Relaxed surfaces of NiRu7B16 (Imm2)

Miller indices refer to the conventional cell with roughly a = 5.7 Å, b = 9.3 Å, c = 8.0 Å. A slab's termination, or an adsorbate's site, needn't be the most stable one. Unless it was free, the lattice is the bulk crystal's, which may come from another functional.

A (110) slab (48 B, 3 Ni and 21 Ru atoms), relaxed in r2SCAN with the first 24 atoms held:
72
Lattice="6.7582 0 0 -1.9851 6.4601 0 0 0 27.5705" pbc="T T F"
B 1.952 0.385 12.104
B 0.493 2.887 12.113
B 4.31 3.59 12.094
B 2.786 6.087 12.077
Ru -0.136 0.819 12.561
Ru 3.751 1.464 12.554
Ni 2.327 4.152 12.561
Ru -0.661 4.724 12.568
B 1.657 2.027 13.01
B 5.595 2.687 13.018
B 4.042 5.159 13.045
B 1.208 5.882 13.029
B 3.559 0.52 14.512
B 0.759 1.267 14.499
B -0.803 3.762 14.513
B 3.112 4.475 14.496
Ru 5.421 1.731 14.995
Ru 2.522 2.372 15.02
Ru 1.045 4.954 14.995
Ru 4.901 5.608 14.969
B 1.965 0.33 15.493
B 0.448 2.838 15.477
B 4.363 3.598 15.491
B 2.827 6.055 15.477
B 1.322 0.863 7.252
B 2.949 1.119 7.335
B -0.056 1.741 7.409
B 5.268 4.295 7.438
B 2.445 5.029 7.368
Ru 0.387 5.455 7.69
Ru 4.279 6.053 7.745
Ru 1.786 2.889 7.787
B 4.192 0.203 7.945
Ni 4.776 2.248 7.907
B 3.668 4.004 8.034
B -0.244 3.317 8.076
B 4.02 5.179 9.635
B 1.164 5.933 9.595
B 1.628 1.968 9.654
B 5.555 2.692 9.704
Ru 4.955 0.58 10.133
Ru 3.466 3.147 10.158
Ru 0.57 3.818 10.163
Ru -0.898 6.366 10.209
B 2.88 1.019 10.575
B 0.065 1.765 10.6
B 5.248 4.262 10.618
B 2.416 5.01 10.592
B 2.351 1.417 16.985
B -0.472 2.186 16.965
B 4.779 4.695 16.964
B 1.868 5.427 16.981
Ni -0.186 5.904 17.337
Ru 5.693 0.059 17.402
Ru 4.235 2.642 17.4
Ru 1.311 3.29 17.387
B 3.623 0.527 17.907
B 0.783 1.219 17.933
B -0.75 3.828 17.931
B 3.152 4.494 17.894
B 1.104 2.387 19.462
B 3.467 5.619 19.517
B 4.991 3.077 19.58
Ru 2.924 3.572 19.744
Ru 0.506 0.37 19.826
Ru 4.354 0.971 19.813
Ru 0.017 4.173 19.837
B 2.34 1.463 20.208
B -0.466 2.138 20.229
B 4.74 4.67 20.196
B 1.914 5.341 20.261
B 0.588 6.31 20.387
